Relaxed structures: P-3m1 HfTe2(0001) on Fd-3m LaRh2(111)

7 cells of HfTe2(0001) on 4 of LaRh2(111), with [1-540] along [10-1]; the film is strained by +2.9% and +2.9% in the plane and −2.3% along its normal. The learned potential PET-MAD placed the film on the substrate, for up to three pairs of terminations. DFT then relaxed up to 6 Å on each side of the interface, with the rest of the substrate held and the rest of the film rigid, and the same atoms of each slab alone.

The interface (14 Hf, 24 La, 48 Rh and 28 Te atoms), relaxed in r2SCAN+rVV10:
114
Lattice="10.7876 0 0 -5.3938 9.3423 0 0 0 38.4" pbc="T T F"
La 0.008 3.122 6.946
La 5.402 3.122 6.946
La -2.688 7.793 6.946
La 2.705 7.793 6.946
Rh 1.336 0.762 8.391
Rh 4.074 0.768 8.398
Rh 6.73 0.762 8.391
Rh 9.467 0.768 8.398
Rh 2.703 3.136 8.397
Rh 8.097 3.136 8.397
Rh -1.36 5.433 8.391
Rh 1.377 5.439 8.398
Rh 4.033 5.433 8.391
Rh 6.771 5.439 8.398
Rh 0.006 7.807 8.397
Rh 5.4 7.807 8.397
La -0.001 3.112 10.143
La 5.393 3.112 10.143
La -2.698 7.784 10.143
La 2.696 7.784 10.143
Rh 2.698 1.554 10.519
Rh 8.092 1.554 10.519
Rh 0.001 6.225 10.519
Rh 5.395 6.225 10.519
La 2.694 4.67 11.14
La 8.088 4.67 11.14
La -0.003 9.341 11.14
La 5.391 9.341 11.14
Rh 2.697 0 12.779
Rh 8.091 0 12.779
Rh -1.348 2.336 12.779
Rh 1.348 2.336 12.779
Rh 4.045 2.336 12.779
Rh 6.742 2.336 12.779
Rh 0 4.671 12.779
Rh 5.394 4.671 12.779
Rh -4.045 7.007 12.779
Rh -1.348 7.007 12.779
Rh 1.348 7.007 12.779
Rh 4.045 7.007 12.779
La 0.003 -0.001 14.384
La -2.693 4.682 14.492
La 2.689 4.665 14.494
La 0.011 9.337 14.49
Rh 5.396 3.116 15.015
Rh -0.004 3.167 14.952
Rh -2.652 7.769 14.955
Rh 2.648 7.757 14.956
La 2.74 1.565 15.552
La 8.069 1.584 15.551
La 0.009 6.228 15.607
La 5.386 6.185 15.552
Rh -0.023 1.581 17.023
Rh 4.04 8.543 17.024
Rh -4.024 8.57 17.027
Rh -1.342 3.882 17.198
Rh 1.323 3.93 17.199
Rh -2.662 6.235 17.208
Rh 2.713 6.253 17.218
Rh 1.332 8.532 17.205
Rh -1.368 8.55 17.21
Rh 5.339 1.573 17.276
Rh 6.751 3.837 17.282
Rh 4.071 3.927 17.273
La 8.12 1.218 18.918
La 2.385 1.694 18.909
La 5.651 6.439 18.913
Rh 10.777 0.016 19.096
La -0.014 6.236 19.084
Rh -2.674 4.692 19.386
Rh 2.638 4.705 19.395
Rh -0.007 9.301 19.393
Te 0.841 3.835 21.277
Te -2.509 6.676 21.287
Te 1.639 8.169 21.283
Te 4.074 1.326 21.511
Te 7.598 2.885 21.512
Te 4.491 5.143 21.508
Te 5.39 9.337 21.588
Hf -1.413 4.57 22.999
Hf 2.138 5.83 22.983
Hf -0.738 8.285 22.985
Hf 8.439 0.556 23.219
Hf 1.637 1.766 23.215
Hf 6.084 7.036 23.222
Hf 5.386 3.119 23.388
Te 6.114 0.785 24.842
Te -0.726 2.315 24.777
Te 3.007 3.657 24.845
Te -0.001 6.239 24.841
Te 3.742 7.567 24.772
Te -3.041 8.818 24.766
Te 7.042 4.912 24.852
Te 10.781 0.005 28.087
Te 3.846 1.339 28.087
Te 7.699 2.674 28.087
Te 0.764 4.008 28.087
Te 4.617 5.343 28.087
Te -2.318 6.678 28.087
Te 1.535 8.012 28.087
Hf 8.471 0.443 29.781
Hf 1.536 1.778 29.781
Hf 5.389 3.112 29.781
Hf -1.546 4.447 29.781
Hf 2.307 5.782 29.781
Hf 6.16 7.116 29.781
Hf -0.775 8.451 29.781
Te 6.161 0.896 31.482
Te -0.774 2.231 31.482
Te 3.078 3.566 31.482
Te 6.931 4.9 31.482
Te -0.004 6.235 31.482
Te 3.849 7.57 31.482
Te -3.086 8.904 31.482

The strained slab of P-3m1 HfTe2(0001) alone (14 Hf and 28 Te atoms), relaxed in r2SCAN+rVV10:
42
Lattice="10.7876 0 0 -5.3938 9.3423 0 0 0 24" pbc="T T F"
Te 10.778 0.001 6.963
Te 3.844 1.335 6.963
Te 7.698 2.67 6.964
Te 0.762 4.003 6.962
Te 4.614 5.338 6.963
Te -2.321 6.673 6.963
Te 1.532 8.008 6.963
Hf 8.47 0.441 8.662
Hf 1.535 1.771 8.661
Hf 5.388 3.106 8.661
Hf -1.548 4.445 8.662
Hf 2.305 5.775 8.659
Hf 6.154 7.112 8.663
Hf -0.777 8.445 8.66
Te 6.156 0.89 10.353
Te -0.777 2.226 10.353
Te 3.076 3.56 10.352
Te 6.928 4.895 10.353
Te -0.006 6.23 10.354
Te 3.846 7.564 10.353
Te -3.088 8.898 10.353
Te 10.785 0 13.643
Te 3.85 1.335 13.643
Te 7.702 2.669 13.643
Te 0.767 4.004 13.643
Te 4.62 5.338 13.643
Te -2.315 6.673 13.643
Te 1.538 8.008 13.643
Hf 8.475 0.438 15.337
Hf 1.54 1.773 15.337
Hf 5.392 3.108 15.337
Hf -1.542 4.442 15.337
Hf 2.31 5.777 15.337
Hf 6.163 7.112 15.337
Hf -0.772 8.446 15.337
Te 6.164 0.892 17.038
Te -0.771 2.226 17.038
Te 3.082 3.561 17.038
Te 6.934 4.896 17.038
Te -0.001 6.23 17.038
Te 3.852 7.565 17.038
Te -3.083 8.899 17.038

The interface (14 Hf, 24 La, 48 Rh and 28 Te atoms), relaxed in r2SCAN+rVV10:
114
Lattice="10.7876 0 0 -5.3938 9.3423 0 0 0 38.4" pbc="T T F"
Rh 0.007 0 6.71
Rh 5.4 0 6.71
Rh -2.69 4.672 6.71
Rh 2.703 4.672 6.71
La 0 3.104 6.938
La 5.394 3.104 6.938
La -2.697 7.775 6.938
La 2.697 7.775 6.938
Rh 1.365 0.775 8.748
Rh 4.032 0.78 8.745
Rh 6.759 0.775 8.748
Rh 9.426 0.78 8.745
Rh 2.696 3.092 8.74
Rh 8.089 3.092 8.74
Rh -1.332 5.446 8.748
Rh 4.062 5.446 8.748
Rh 1.335 5.451 8.745
Rh 6.729 5.451 8.745
Rh -0.001 7.764 8.74
Rh 5.393 7.764 8.74
La -0.002 3.107 10.341
La 5.392 3.107 10.341
La -2.699 7.778 10.341
La 2.695 7.778 10.341
Rh 2.698 1.551 10.951
Rh 8.092 1.551 10.951
Rh 0.001 6.222 10.951
Rh 5.395 6.222 10.951
La 2.695 4.665 11.479
La 8.089 4.665 11.479
La -0.002 9.336 11.479
La 5.392 9.336 11.479
Rh 2.697 0 13.152
Rh 8.091 0 13.152
Rh -1.348 2.336 13.152
Rh 1.348 2.336 13.152
Rh 4.045 2.336 13.152
Rh 6.742 2.336 13.152
Rh 0 4.671 13.152
Rh 5.394 4.671 13.152
Rh -4.045 7.007 13.152
Rh -1.348 7.007 13.152
Rh 1.348 7.007 13.152
Rh 4.045 7.007 13.152
La 2.694 4.677 14.739
La 5.367 0.015 14.761
La -2.679 4.689 14.765
La 5.387 9.319 14.766
Rh -0.016 3.092 15.339
Rh 5.421 3.117 15.336
Rh -2.702 7.787 15.346
Rh 2.677 7.814 15.339
La 8.091 1.559 15.845
La 2.661 1.524 15.904
La 5.435 6.222 15.919
La -0.014 6.271 15.92
Rh -0.019 1.519 17.475
Rh 5.424 1.553 17.508
Rh 1.383 3.841 17.48
Rh -1.382 3.854 17.51
Rh 6.767 3.901 17.48
Rh 4.057 3.951 17.459
Rh -2.7 6.214 17.48
Rh 2.624 6.22 17.465
Rh -4.065 8.558 17.473
Rh -1.351 8.595 17.474
Rh 1.32 8.597 17.474
Rh 4.029 8.601 17.513
La 8.068 1.543 19.184
La 3.279 1.994 19.223
La 0.065 5.44 19.24
La 4.642 6.532 19.241
Te 5.733 1.986 21.633
Te -1.186 3.339 21.64
Te 2.666 4.659 21.558
Te 3.447 8.656 21.64
Te 1.812 0.556 21.716
Te 6.64 5.977 21.716
Te -0.465 7.447 21.715
Hf -0.433 1.125 23.421
Hf 3.391 2.416 23.379
Hf 7.276 3.752 23.416
Hf 0.356 5.16 23.382
Hf 4.246 6.415 23.382
Hf 1.147 9.121 23.415
Hf -2.732 7.773 23.513
Te 4.226 0.254 25.093
Te 8.055 1.553 25.095
Te 1.124 2.92 25.056
Te 4.946 4.202 25.058
Te -1.935 5.516 25.096
Te 1.922 6.879 25.054
Te 5.705 8.223 25.097
Te 1.893 0.661 28.341
Te 5.745 1.996 28.341
Te -1.19 3.331 28.341
Te 2.663 4.665 28.341
Te 6.516 6 28.341
Te -0.419 7.335 28.341
Te 3.434 8.669 28.341
Hf -0.417 1.1 30.035
Hf 3.435 2.435 30.035
Hf 7.288 3.769 30.035
Hf 0.353 5.104 30.035
Hf 4.206 6.439 30.035
Hf -2.729 7.773 30.035
Hf 1.124 9.108 30.035
Te 4.207 0.219 31.736
Te 8.059 1.553 31.736
Te 1.125 2.888 31.736
Te 4.977 4.223 31.736
Te -1.958 5.557 31.736
Te 1.895 6.892 31.736
Te 5.748 8.227 31.736
